Relaxed structures: H2Cd2O3

In H2Cd2O3, every Cd atom was replaced by Mg, Zn or Hg. Each began in the structure of H2Cd2O3, and the atoms and the lattice relaxed within its symmetry.

H2Cd2O3 (P-3m1), relaxed in rev-vdW-DF2 (VASP):
{"group": "P-3m1", "cell": {"a": 3.45, "c": 7.676}, "sites": [["Cd", "2d", "1/3", "2/3", 0.1737], ["H", "2d", "1/3", "2/3", 0.5481], ["O", "1a", 0, 0, 0], ["O", "2d", "1/3", "2/3", 0.6754]]}

H2Cd2O3 (P-3m1), relaxed in BEEF-vdW (VASP):
{"group": "P-3m1", "cell": {"a": 3.511, "c": 8.082}, "sites": [["Cd", "2d", "1/3", "2/3", 0.1675], ["H", "2d", "1/3", "2/3", 0.5698], ["O", "1a", 0, 0, 0], ["O", "2d", "1/3", "2/3", 0.6892]]}

H2Cd2O3 (P-3m1), relaxed in LDA (SIESTA):
{"group": "P-3m1", "cell": {"a": 3.37, "c": 7.424}, "sites": [["Cd", "2d", "1/3", "2/3", 0.1767], ["H", "2d", "1/3", "2/3", 0.5354], ["O", "1a", 0, 0, 0], ["O", "2d", "1/3", "2/3", 0.6691]]}

H2Mg2O3 (P-3m1), relaxed in rev-vdW-DF2 (VASP):
{"group": "P-3m1", "cell": {"a": 3.07, "c": 7.347}, "sites": [["H", "2d", "1/3", "2/3", 0.5586], ["Mg", "2d", "1/3", "2/3", 0.1658], ["O", "1a", 0, 0, 0], ["O", "2d", "1/3", "2/3", 0.6908]]}

H2Mg2O3 (P-3m1), relaxed in BEEF-vdW (VASP):
{"group": "P-3m1", "cell": {"a": 3.107, "c": 7.817}, "sites": [["H", "2d", "1/3", "2/3", 0.5852], ["Mg", "2d", "1/3", "2/3", 0.1576], ["O", "1a", 0, 0, 0], ["O", "2d", "1/3", "2/3", 0.7079]]}

H2Zn2O3 (P-3m1), relaxed in rev-vdW-DF2 (VASP):
{"group": "P-3m1", "cell": {"a": 3.136, "c": 7.271}, "sites": [["H", "2d", "1/3", "2/3", 0.552], ["O", "1a", 0, 0, 0], ["O", "2d", "1/3", "2/3", 0.6864], ["Zn", "2d", "1/3", "2/3", 0.1682]]}

H2Zn2O3 (P-3m1), relaxed in BEEF-vdW (VASP):
{"group": "P-3m1", "cell": {"a": 3.181, "c": 7.728}, "sites": [["H", "2d", "1/3", "2/3", 0.578], ["O", "1a", 0, 0, 0], ["O", "2d", "1/3", "2/3", 0.7027], ["Zn", "2d", "1/3", "2/3", 0.1605]]}

H2Zn2O3 (P-3m1), relaxed in r2SCAN+D3(BJ) (GPAW):
{"group": "P-3m1", "cell": {"a": 3.093, "c": 7.189}, "sites": [["H", "2d", "1/3", "2/3", 0.5511], ["O", "1a", 0, 0, 0], ["O", "2d", "1/3", "2/3", 0.6852], ["Zn", "2d", "1/3", "2/3", 0.1684]]}

H2Hg2O3 (P-3m1), unstable to distortion according to a learned potential, relaxed in BEEF-vdW (VASP):
{"group": "P-3m1", "cell": {"a": 3.663, "c": 8.029}, "sites": [["H", "2d", "1/3", "2/3", 0.5632], ["Hg", "2d", "1/3", "2/3", 0.1703], ["O", "1a", 0, 0, 0], ["O", "2d", "1/3", "2/3", 0.6839]]}

H2Hg2O3 (P-3m1), unstable to distortion according to a learned potential, relaxed in r2SCAN+D3(BJ) (GPAW):
{"group": "P-3m1", "cell": {"a": 3.556, "c": 7.599}, "sites": [["H", "2d", "1/3", "2/3", 0.5423], ["Hg", "2d", "1/3", "2/3", 0.176], ["O", "1a", 0, 0, 0], ["O", "2d", "1/3", "2/3", 0.6697]]}

H2Hg2O3 (P-3m1), unstable to distortion according to a learned potential, relaxed in LDA (SIESTA):
{"group": "P-3m1", "cell": {"a": 3.5, "c": 7.337}, "sites": [["H", "2d", "1/3", "2/3", 0.5288], ["Hg", "2d", "1/3", "2/3", 0.1777], ["O", "1a", 0, 0, 0], ["O", "2d", "1/3", "2/3", 0.6649]]}

H2Hg2O3 (P-3m1), held on the lattice of H2Cd2O3, relaxed in rev-vdW-DF2 (VASP):
{"group": "P-3m1", "cell": {"a": 3.45, "c": 7.676}, "sites": [["H", "2d", "1/3", "2/3", 0.5287], ["Hg", "2d", "1/3", "2/3", 0.1807], ["O", "1a", 0, 0, 0], ["O", "2d", "1/3", "2/3", 0.6566]]}

H2Hg2O3 (P-3m1), held on the lattice of H2Cd2O3, relaxed in BEEF-vdW (VASP):
{"group": "P-3m1", "cell": {"a": 3.511, "c": 8.082}, "sites": [["H", "2d", "1/3", "2/3", 0.5482], ["Hg", "2d", "1/3", "2/3", 0.1761], ["O", "1a", 0, 0, 0], ["O", "2d", "1/3", "2/3", 0.668]]}
